Relaxed structures: Fd-3m LuIr2(111) on P-3m1 ZrSe2(0001)

4 cells of LuIr2(111) on 7 of ZrSe2(0001), with [10-1] along [5-4-10]; the film is strained by −4.4% and −4.4% in the plane and +4.4% along its normal. The learned potential PET-MAD placed the film on the substrate, for up to three pairs of terminations. DFT then relaxed up to 6 Å on each side of the interface, with the rest of the substrate held and the rest of the film rigid, and the same atoms of each slab alone.

The interface (48 Ir, 24 Lu, 56 Se and 28 Zr atoms), relaxed in r2SCAN+rVV10:
156
Lattice="-1.898 9.862 0 -7.5918 -6.5747 0 0 0 50.4" pbc="T T F"
Se -7.59 -2.192 7.007
Se -3.795 -2.192 7.007
Se -5.692 1.095 7.007
Se -1.897 1.095 7.007
Se -7.59 4.383 7.007
Se -3.795 4.383 7.007
Se -1.897 7.67 7.007
Zr -5.699 -3.296 8.569
Zr -7.597 -0.009 8.569
Zr -3.801 -0.009 8.569
Zr -5.699 3.279 8.569
Zr -1.903 3.279 8.569
Zr -3.801 6.566 8.569
Zr -1.903 9.853 8.569
Se -7.593 -4.382 10.127
Se -5.695 -1.094 10.127
Se -1.899 -1.095 10.127
Se -7.593 2.193 10.127
Se -3.797 2.193 10.127
Se -5.695 5.48 10.127
Se -1.899 5.48 10.127
Se -7.592 -2.192 13.146
Se -3.796 -2.192 13.146
Se -5.694 1.096 13.146
Se -1.898 1.096 13.146
Se -7.592 4.383 13.146
Se -3.796 4.383 13.146
Se -1.898 7.67 13.146
Zr -5.694 -3.287 14.713
Zr -7.592 0 14.713
Zr -3.796 0 14.713
Zr 0 0 14.713
Zr -5.694 3.287 14.713
Zr -1.898 3.287 14.713
Zr -3.796 6.575 14.713
Se -7.592 -4.383 16.281
Se -5.694 -1.096 16.281
Se -1.898 -1.096 16.281
Se -7.592 2.192 16.281
Se -3.796 2.192 16.281
Se -5.694 5.479 16.281
Se -1.898 5.479 16.281
Se -7.592 -2.192 19.338
Se -3.796 -2.192 19.338
Se -5.694 1.096 19.338
Se -1.898 1.096 19.338
Se -7.592 4.383 19.338
Se -3.796 4.383 19.338
Se -1.898 7.67 19.338
Zr -5.694 -3.287 20.905
Zr -7.592 0 20.905
Zr -3.796 0 20.905
Zr 0 0 20.905
Zr -5.694 3.287 20.905
Zr -1.898 3.287 20.905
Zr -3.796 6.575 20.905
Se -7.592 -4.383 22.473
Se -5.694 -1.096 22.473
Se -1.898 -1.096 22.473
Se -7.592 2.192 22.473
Se -3.796 2.192 22.473
Se -5.694 5.479 22.473
Se -1.898 5.479 22.473
Se -7.517 -2.165 25.493
Se -3.789 -2.236 25.492
Se -1.898 1.033 25.467
Se -5.706 1.083 25.523
Se -7.575 4.364 25.53
Se -3.859 4.408 25.485
Se -1.876 7.645 25.511
Zr -1.91 3.304 26.864
Zr -3.801 -0.076 27.047
Zr -5.652 -3.294 27.072
Zr -7.587 0.013 27.097
Zr -5.71 3.25 27.076
Zr -3.788 6.611 27.088
Zr -1.9 9.828 27.052
Se -7.661 -4.298 28.561
Se -3.686 2.126 28.567
Se -1.941 5.392 28.63
Se -1.864 -1.065 28.738
Se -5.692 -1.111 28.799
Se -7.609 2.201 28.814
Se -5.657 5.451 28.813
Lu -3.636 -2.089 30.725
Lu -8.086 -0.325 30.837
Lu -4.719 3.292 30.758
Lu -7.144 -5.505 30.896
Ir -1.513 -0.479 32.189
Ir -6.177 1.316 32.216
Ir -2.591 4.452 32.196
Ir -5.435 -3.679 32.337
Ir -5.854 -1.192 32.53
Ir -1.981 2.003 32.538
Ir -2.939 6.934 32.504
Ir -7.75 -2.779 32.554
Ir -3.838 0.399 32.59
Ir -8.579 2.013 32.615
Ir -6.81 3.717 32.629
Ir -4.887 5.46 32.621
Lu -4.438 2.925 34.043
Lu -7.341 -5.308 34.123
Lu -3.499 -1.989 34.072
Lu -8.257 -0.381 34.129
Ir -5.437 0.252 34.646
Ir -1.668 3.531 34.637
Ir -2.611 8.454 34.636
Ir -6.413 5.208 34.69
Lu -6.394 -2.557 35.284
Lu -2.603 0.73 35.297
Lu -7.33 2.365 35.317
Lu -3.55 5.659 35.294
Ir -5.962 -5.017 36.841
Ir -2.166 -1.729 36.841
Ir -4.525 -0.933 36.78
Ir -6.91 -0.086 36.841
Ir -0.729 2.355 36.78
Ir -3.115 3.202 36.841
Ir -5.474 3.998 36.78
Ir -1.678 7.286 36.78
Ir -4.054 -3.406 37.058
Ir -0.258 -0.119 37.058
Ir -5.003 1.525 37.058
Ir -1.207 4.812 37.058
Lu -6.43 -2.547 38.525
Lu -2.634 0.74 38.525
Lu -7.379 2.384 38.525
Lu -3.583 5.671 38.525
Ir -7.367 -5.217 39.129
Ir -3.571 -1.93 39.129
Ir -8.316 -0.286 39.129
Ir -4.52 3.001 39.129
Lu -5.488 0.18 39.735
Lu -1.692 3.467 39.735
Lu -6.437 5.111 39.735
Lu -2.641 8.398 39.735
Ir -5.043 -2.314 41.237
Ir -7.373 -1.524 41.207
Ir -1.247 0.973 41.237
Ir -3.577 1.764 41.207
Ir -5.992 2.617 41.237
Ir -8.322 3.407 41.207
Ir -2.196 5.904 41.237
Ir -4.526 6.695 41.207
Ir -6.923 -4.013 41.619
Ir -3.127 -0.725 41.619
Ir -7.872 0.918 41.619
Ir -4.076 4.206 41.619
Lu -5.449 0.276 43.123
Lu -1.654 3.563 43.123
Lu -6.399 5.207 43.123
Lu -2.603 8.494 43.123
Ir -6.396 -2.451 43.533
Ir -2.6 0.836 43.533
Ir -7.345 2.48 43.533
Ir -3.549 5.767 43.533

The strained slab of Fd-3m LuIr2(111) alone (48 Ir and 24 Lu atoms), relaxed in r2SCAN+rVV10:
72
Lattice="-1.898 9.862 0 -7.5918 -6.5747 0 0 0 25.6" pbc="T T F"
Lu -7.275 -5.413 6.523
Lu -3.727 -2.027 6.521
Lu -8.47 -0.382 6.511
Lu -4.428 2.808 6.525
Ir -7.906 -2.873 7.593
Ir -1.662 -0.455 7.614
Ir -6.407 1.185 7.609
Ir -5.059 5.343 7.607
Ir -5.554 -3.706 8.027
Ir -4.009 0.384 8.034
Ir -8.754 2.025 8.033
Ir -2.703 4.517 8.026
Ir -6.04 -1.271 8.181
Ir -2.097 1.972 8.177
Ir -6.843 3.611 8.18
Ir -3.195 6.949 8.181
Lu -7.355 -5.311 9.707
Lu -3.573 -2.02 9.703
Lu -8.317 -0.376 9.699
Lu -4.508 2.907 9.707
Ir -5.474 0.26 10.187
Ir -1.618 3.527 10.185
Ir -6.363 5.169 10.186
Ir -2.627 8.479 10.187
Lu -6.397 -2.56 10.863
Lu -2.611 0.729 10.863
Lu -7.357 2.373 10.864
Lu -3.55 5.659 10.862
Ir -4.492 -0.931 12.327
Ir -0.696 2.356 12.327
Ir -5.441 4 12.327
Ir -1.645 7.287 12.327
Ir -5.929 -5.015 12.388
Ir -2.133 -1.728 12.388
Ir -6.878 -0.084 12.388
Ir -3.082 3.203 12.388
Ir -4.021 -3.405 12.605
Ir -0.225 -0.117 12.605
Ir -4.97 1.526 12.605
Ir -1.174 4.814 12.605
Lu -6.397 -2.546 14.072
Lu -2.601 0.741 14.072
Lu -7.346 2.385 14.072
Lu -3.55 5.672 14.072
Ir -7.334 -5.216 14.676
Ir -3.538 -1.928 14.676
Ir -8.283 -0.285 14.676
Ir -4.487 3.003 14.676
Lu -5.455 0.181 15.282
Lu -1.659 3.468 15.282
Lu -6.404 5.112 15.282
Lu -2.608 8.399 15.282
Ir -5.01 -2.313 16.784
Ir -7.34 -1.522 16.754
Ir -1.214 0.975 16.784
Ir -3.544 1.765 16.754
Ir -5.958 2.618 16.784
Ir -8.289 3.409 16.754
Ir -2.163 5.906 16.784
Ir -4.493 6.696 16.754
Ir -6.89 -4.011 17.166
Ir -3.094 -0.724 17.166
Ir -7.839 0.92 17.166
Ir -4.043 4.207 17.166
Lu -5.417 0.277 18.67
Lu -1.621 3.565 18.67
Lu -6.365 5.208 18.67
Lu -2.57 8.495 18.67
Ir -6.363 -2.45 19.08
Ir -2.567 0.838 19.08
Ir -7.312 2.481 19.08
Ir -3.516 5.769 19.08

The interface (48 Ir, 24 Lu, 56 Se and 28 Zr atoms), relaxed in r2SCAN+rVV10:
156
Lattice="-1.898 9.862 0 -7.5918 -6.5747 0 0 0 50.4" pbc="T T F"
Se -7.59 -2.192 7.519
Se -3.795 -2.192 7.519
Se -5.692 1.095 7.519
Se -1.897 1.095 7.519
Se -7.59 4.383 7.519
Se -3.795 4.383 7.519
Se -1.897 7.67 7.519
Zr -5.699 -3.296 9.081
Zr -7.597 -0.009 9.081
Zr -3.801 -0.009 9.081
Zr -5.699 3.279 9.081
Zr -1.903 3.279 9.081
Zr -3.801 6.566 9.081
Zr -1.903 9.853 9.081
Se -7.593 -4.382 10.639
Se -5.695 -1.094 10.639
Se -1.899 -1.095 10.639
Se -7.593 2.193 10.639
Se -3.797 2.193 10.639
Se -5.695 5.48 10.639
Se -1.899 5.48 10.639
Se -7.592 -2.192 13.657
Se -3.796 -2.192 13.657
Se -5.694 1.096 13.657
Se -1.898 1.096 13.657
Se -7.592 4.383 13.657
Se -3.796 4.383 13.657
Se -1.898 7.67 13.657
Zr -5.694 -3.287 15.225
Zr -7.592 0 15.225
Zr -3.796 0 15.225
Zr 0 0 15.225
Zr -5.694 3.287 15.225
Zr -1.898 3.287 15.225
Zr -3.796 6.575 15.225
Se -7.592 -4.383 16.792
Se -5.694 -1.096 16.792
Se -1.898 -1.096 16.792
Se -7.592 2.192 16.792
Se -3.796 2.192 16.792
Se -5.694 5.479 16.792
Se -1.898 5.479 16.792
Se -7.592 -2.192 19.85
Se -3.796 -2.192 19.85
Se -5.694 1.096 19.85
Se -1.898 1.096 19.85
Se -7.592 4.383 19.85
Se -3.796 4.383 19.85
Se -1.898 7.67 19.85
Zr -5.694 -3.287 21.417
Zr -7.592 0 21.417
Zr -3.796 0 21.417
Zr 0 0 21.417
Zr -5.694 3.287 21.417
Zr -1.898 3.287 21.417
Zr -3.796 6.575 21.417
Se -7.592 -4.383 22.985
Se -5.694 -1.096 22.985
Se -1.898 -1.096 22.985
Se -7.592 2.192 22.985
Se -3.796 2.192 22.985
Se -5.694 5.479 22.985
Se -1.898 5.479 22.985
Se -3.874 -2.318 25.917
Se -7.625 -2.166 26.005
Se -1.876 1.146 25.958
Se -5.802 1.18 25.998
Se -1.894 7.767 26.044
Se -7.551 4.333 26.062
Se -3.855 4.252 26.063
Zr -3.851 -0.046 27.223
Zr -3.779 6.516 27.383
Zr -5.844 -3.373 27.58
Zr -7.642 0.039 27.564
Zr -1.826 3.274 27.572
Zr -7.579 -6.361 27.679
Zr -5.781 3.288 27.711
Se -2.039 -1.043 28.859
Se -5.61 -1.157 29.033
Se -3.911 1.892 29.275
Se -5.52 5.563 29.271
Se -1.937 5.562 29.251
Se -7.721 2.169 29.366
Se -7.744 -4.093 29.464
Lu -7.541 4.811 31.022
Lu -2.672 3.484 31.128
Lu -6.507 0.156 31.216
Lu -3.588 8.207 31.38
Ir -7.482 -2.918 31.741
Ir -3.767 0.844 31.667
Ir -8.429 2.197 31.746
Ir -4.842 5.563 31.688
Lu -4.62 -2.189 32.419
Lu -0.814 1.203 32.544
Lu -1.698 6.108 32.51
Lu -5.52 2.824 32.584
Ir -6.915 -1.217 33.659
Ir -2.71 -0.533 33.683
Ir -3.549 4.418 33.703
Ir -7.922 3.72 33.855
Ir -4.085 6.876 33.987
Ir -6.4 -3.675 34.099
Ir -7.423 1.227 34.055
Ir -3.077 1.965 34.074
Ir -5.002 0.381 34.196
Ir -1.158 3.676 34.235
Ir -2.194 8.609 34.164
Ir -5.907 5.212 34.272
Lu -4.56 -2.111 35.698
Lu -1.719 6.101 35.724
Lu -0.77 1.151 35.75
Lu -5.499 2.798 35.775
Ir -6.538 0.031 36.233
Ir -3.71 8.29 36.229
Ir -2.744 3.374 36.254
Ir -7.495 4.957 36.278
Lu -7.427 -2.677 36.882
Lu -3.631 0.611 36.882
Lu -8.376 2.254 36.882
Lu -4.58 5.542 36.882
Ir -5.468 -1.057 38.379
Ir -1.672 2.231 38.379
Ir -6.417 3.874 38.379
Ir -2.621 7.162 38.379
Ir -5.02 -3.503 38.468
Ir -1.224 -0.215 38.468
Ir -5.969 1.428 38.468
Ir -2.173 4.716 38.468
Ir -6.872 -5.154 38.721
Ir -3.076 -1.867 38.721
Ir -7.821 -0.223 38.721
Ir -4.025 3.064 38.721
Lu -7.454 -2.691 40.17
Lu -3.658 0.596 40.17
Lu -8.402 2.24 40.17
Lu -4.607 5.527 40.17
Ir -4.668 -2.138 40.715
Ir -0.872 1.149 40.715
Ir -5.617 2.793 40.715
Ir -1.821 6.08 40.715
Lu -6.532 0.049 41.512
Lu -2.736 3.336 41.512
Lu -7.481 4.98 41.512
Lu -3.685 8.267 41.512
Ir -7.956 -4.056 42.905
Ir -6.073 -2.425 42.927
Ir -8.425 -1.605 42.889
Ir -4.16 -0.768 42.905
Ir -8.905 0.875 42.905
Ir -2.277 0.863 42.927
Ir -4.629 1.682 42.889
Ir -7.022 2.506 42.927
Ir -9.374 3.326 42.889
Ir -5.109 4.163 42.905
Ir -3.227 5.794 42.927
Ir -5.578 6.613 42.889

The strained slab of Fd-3m LuIr2(111) alone (48 Ir and 24 Lu atoms), relaxed in r2SCAN+rVV10:
72
Lattice="-1.898 9.862 0 -7.5918 -6.5747 0 0 0 25.6" pbc="T T F"
Lu -5.615 -4.855 6.912
Lu -6.562 0.078 6.912
Lu -2.761 3.312 6.901
Lu -3.71 8.244 6.901
Ir -7.599 -2.729 7.503
Ir -3.819 0.638 7.498
Ir -8.548 2.203 7.503
Ir -4.768 5.568 7.498
Lu -4.605 -2.119 8.239
Lu -0.803 1.147 8.248
Lu -5.555 2.813 8.24
Lu -1.751 6.078 8.247
Ir -6.939 -1.285 9.646
Ir -2.632 -0.519 9.557
Ir -7.888 3.646 9.648
Ir -3.579 4.413 9.556
Ir -6.425 -3.753 9.671
Ir -7.375 1.178 9.671
Ir -3.121 1.956 9.752
Ir -4.07 6.887 9.751
Ir -4.981 0.327 9.998
Ir -1.191 3.629 10.006
Ir -5.929 5.257 9.998
Ir -2.141 8.56 10.005
Lu -4.579 -2.139 11.469
Lu -0.78 1.147 11.474
Lu -5.528 2.792 11.47
Lu -1.729 6.079 11.473
Ir -1.842 -1.594 12.005
Ir -6.581 0.035 12
Ir -2.791 3.338 12.005
Ir -7.53 4.966 12
Lu -7.451 -2.689 12.629
Lu -3.655 0.599 12.629
Lu -8.4 2.242 12.629
Lu -4.604 5.53 12.629
Ir -5.492 -1.068 14.125
Ir -1.696 2.219 14.125
Ir -6.441 3.862 14.125
Ir -2.645 7.15 14.125
Ir -5.044 -3.515 14.214
Ir -1.248 -0.227 14.214
Ir -5.993 1.416 14.214
Ir -2.197 4.704 14.214
Ir -6.896 -5.166 14.467
Ir -3.1 -1.878 14.467
Ir -7.845 -0.235 14.467
Ir -4.049 3.053 14.467
Lu -7.478 -2.703 15.916
Lu -3.682 0.584 15.916
Lu -8.427 2.228 15.916
Lu -4.631 5.515 15.916
Ir -4.692 -2.15 16.462
Ir -0.896 1.138 16.462
Ir -5.641 2.781 16.462
Ir -1.845 6.069 16.462
Lu -6.556 0.037 17.259
Lu -2.76 3.324 17.259
Lu -7.505 4.968 17.259
Lu -3.709 8.255 17.259
Ir -8.449 -1.617 18.635
Ir -4.653 1.67 18.635
Ir -9.398 3.314 18.635
Ir -5.602 6.601 18.635
Ir -7.98 -4.068 18.651
Ir -6.098 -2.436 18.673
Ir -4.184 -0.78 18.651
Ir -8.929 0.863 18.651
Ir -2.302 0.851 18.673
Ir -7.047 2.495 18.673
Ir -5.133 4.151 18.651
Ir -3.251 5.782 18.673

The interface (48 Ir, 24 Lu, 56 Se and 28 Zr atoms), relaxed in r2SCAN+rVV10:
156
Lattice="-1.898 9.862 0 -7.5918 -6.5747 0 0 0 50.4" pbc="T T F"
Se -7.59 -2.192 7.367
Se -3.795 -2.192 7.367
Se -5.692 1.095 7.367
Se -1.897 1.095 7.367
Se -7.59 4.383 7.367
Se -3.795 4.383 7.367
Se -1.897 7.67 7.367
Zr -5.699 -3.296 8.93
Zr -7.597 -0.009 8.93
Zr -3.801 -0.009 8.93
Zr -5.699 3.279 8.93
Zr -1.903 3.279 8.93
Zr -3.801 6.566 8.93
Zr -1.903 9.853 8.93
Se -7.593 -4.382 10.487
Se -5.695 -1.094 10.487
Se -1.899 -1.095 10.487
Se -7.593 2.193 10.487
Se -3.797 2.193 10.487
Se -5.695 5.48 10.487
Se -1.899 5.48 10.487
Se -7.592 -2.192 13.506
Se -3.796 -2.192 13.506
Se -5.694 1.096 13.506
Se -1.898 1.096 13.506
Se -7.592 4.383 13.506
Se -3.796 4.383 13.506
Se -1.898 7.67 13.506
Zr -5.694 -3.287 15.073
Zr -7.592 0 15.073
Zr -3.796 0 15.073
Zr 0 0 15.073
Zr -5.694 3.287 15.073
Zr -1.898 3.287 15.073
Zr -3.796 6.575 15.073
Se -7.592 -4.383 16.641
Se -5.694 -1.096 16.641
Se -1.898 -1.096 16.641
Se -7.592 2.192 16.641
Se -3.796 2.192 16.641
Se -5.694 5.479 16.641
Se -1.898 5.479 16.641
Se -7.592 -2.192 19.698
Se -3.796 -2.192 19.698
Se -5.694 1.096 19.698
Se -1.898 1.096 19.698
Se -7.592 4.383 19.698
Se -3.796 4.383 19.698
Se -1.898 7.67 19.698
Zr -5.694 -3.287 21.266
Zr -7.592 0 21.266
Zr -3.796 0 21.266
Zr 0 0 21.266
Zr -5.694 3.287 21.266
Zr -1.898 3.287 21.266
Zr -3.796 6.575 21.266
Se -7.592 -4.383 22.833
Se -5.694 -1.096 22.833
Se -1.898 -1.096 22.833
Se -7.592 2.192 22.833
Se -3.796 2.192 22.833
Se -5.694 5.479 22.833
Se -1.898 5.479 22.833
Se -7.7 -2.255 25.808
Se -3.778 -2.068 25.796
Se -7.48 4.316 25.81
Se -1.889 7.673 25.786
Se -5.581 1.153 25.949
Se -1.987 1.171 25.94
Se -3.803 4.259 25.958
Zr -7.589 -6.488 27.226
Zr -5.678 -3.282 27.193
Zr -7.514 -0.047 27.217
Zr -3.852 6.53 27.22
Zr -3.769 -0.022 27.611
Zr -5.725 3.291 27.645
Zr -1.876 3.31 27.649
Se -7.394 -4.441 28.945
Se -5.821 -1.215 28.939
Se -1.704 -1.171 28.927
Se -7.759 2.061 28.929
Se -5.722 5.68 28.941
Se -1.908 5.685 28.93
Se -3.793 2.185 29.313
Ir -3.523 -0.088 30.416
Ir -5.925 3.046 30.448
Ir -1.996 3.592 30.467
Ir -7.195 -3.566 31.413
Ir -5.185 -1.877 31.434
Ir -8.052 1.57 31.372
Ir -6.623 5.397 31.411
Ir -2.225 6.155 31.376
Ir -3.07 8.693 31.381
Ir -5.645 0.75 31.627
Ir -1.656 1.298 31.61
Ir -4.126 4.486 31.626
Lu -7.569 -1.076 32.674
Lu -8.578 3.843 32.672
Lu -4.742 7.07 32.684
Lu -3.784 2.173 32.961
Ir -0.929 2.807 33.608
Ir -5.774 4.366 33.621
Ir -1.895 7.667 33.556
Ir -4.756 -0.619 33.653
Lu -5.675 -3.297 34.084
Lu -6.641 1.661 34.147
Lu -1.839 -0.055 34.16
Lu -2.784 4.937 34.153
Ir -7.5 -4.962 35.626
Ir -8.409 -0.047 35.597
Ir -3.668 -1.689 35.712
Ir -4.191 0.823 35.739
Ir -8.954 2.463 35.742
Ir -4.654 3.255 35.712
Ir -5.166 5.749 35.683
Ir -7.987 -2.47 35.813
Ir -6.047 -0.862 35.971
Ir -2.271 2.437 35.974
Ir -7.026 4.075 36.009
Ir -3.197 7.334 35.99
Lu -5.616 -3.31 37.456
Lu -1.82 -0.023 37.456
Lu -6.565 1.621 37.456
Lu -2.769 4.908 37.456
Ir -7.584 -1.118 38.053
Ir -3.788 2.17 38.053
Ir -8.533 3.813 38.053
Ir -4.737 7.101 38.053
Lu -4.649 -0.567 38.582
Lu -0.853 2.72 38.582
Lu -5.598 4.364 38.582
Lu -1.802 7.651 38.582
Ir -6.472 -2.236 40.117
Ir -2.676 1.051 40.117
Ir -7.421 2.695 40.117
Ir -3.625 5.982 40.117
Ir -6.023 -4.661 40.181
Ir -2.227 -1.374 40.181
Ir -6.972 0.27 40.181
Ir -3.176 3.557 40.181
Ir -4.092 -3.041 40.523
Ir -0.296 0.246 40.523
Ir -5.041 1.89 40.523
Ir -1.245 5.177 40.523
Lu -4.66 -0.581 41.824
Lu -0.864 2.706 41.824
Lu -5.609 4.35 41.824
Lu -1.813 7.637 41.824
Ir -5.732 -3.32 42.554
Ir -1.936 -0.032 42.554
Ir -6.681 1.611 42.554
Ir -2.885 4.899 42.554
Lu -7.569 -1.125 43.124
Lu -3.773 2.162 43.124
Lu -8.518 3.806 43.124
Lu -4.722 7.093 43.124

The strained slab of Fd-3m LuIr2(111) alone (48 Ir and 24 Lu atoms), relaxed in r2SCAN+rVV10:
72
Lattice="-1.898 9.862 0 -7.5918 -6.5747 0 0 0 25.6" pbc="T T F"
Ir -5.236 -1.945 6.95
Ir -5.704 0.54 6.934
Ir -1.91 3.826 6.936
Ir -6.654 5.47 6.936
Ir -2.389 6.274 6.949
Ir -2.858 8.757 6.934
Ir -7.119 -3.586 6.994
Ir -3.323 -0.297 6.993
Ir -8.068 1.346 6.992
Ir -1.44 1.343 6.95
Ir -6.184 2.986 6.95
Ir -4.272 4.633 6.993
Lu -7.595 -1.114 8.278
Lu -3.799 2.173 8.281
Lu -8.544 3.817 8.28
Lu -4.748 7.105 8.279
Ir -4.777 -0.564 9.143
Ir -0.98 2.723 9.143
Ir -5.725 4.367 9.143
Ir -1.93 7.654 9.142
Lu -5.675 -3.3 9.662
Lu -1.879 -0.013 9.662
Lu -6.624 1.631 9.662
Lu -2.828 4.919 9.662
Ir -7.497 -4.97 11.205
Ir -3.702 -1.683 11.203
Ir -8.446 -0.039 11.204
Ir -4.65 3.248 11.204
Ir -8.005 -2.458 11.266
Ir -4.208 0.829 11.267
Ir -8.954 2.474 11.265
Ir -5.157 5.76 11.267
Ir -6.07 -0.853 11.521
Ir -2.274 2.434 11.521
Ir -7.019 4.078 11.521
Ir -3.223 7.366 11.521
Lu -5.632 -3.305 12.985
Lu -1.837 -0.018 12.985
Lu -6.581 1.626 12.985
Lu -2.785 4.913 12.985
Ir -7.601 -1.113 13.582
Ir -3.805 2.175 13.582
Ir -8.55 3.818 13.582
Ir -4.754 7.106 13.582
Lu -4.665 -0.562 14.111
Lu -0.869 2.725 14.111
Lu -5.614 4.369 14.111
Lu -1.818 7.656 14.111
Ir -6.488 -2.231 15.646
Ir -2.692 1.056 15.646
Ir -7.437 2.7 15.646
Ir -3.641 5.987 15.646
Ir -6.039 -4.656 15.71
Ir -2.243 -1.369 15.71
Ir -6.988 0.275 15.71
Ir -3.192 3.562 15.71
Ir -4.108 -3.036 16.052
Ir -0.312 0.251 16.052
Ir -5.057 1.895 16.052
Ir -1.261 5.182 16.052
Lu -4.676 -0.576 17.353
Lu -0.88 2.711 17.353
Lu -5.625 4.355 17.353
Lu -1.829 7.642 17.353
Ir -5.748 -3.315 18.084
Ir -1.952 -0.027 18.084
Ir -6.697 1.616 18.084
Ir -2.901 4.904 18.084
Lu -7.585 -1.12 18.653
Lu -3.789 2.167 18.653
Lu -8.534 3.811 18.653
Lu -4.738 7.098 18.653
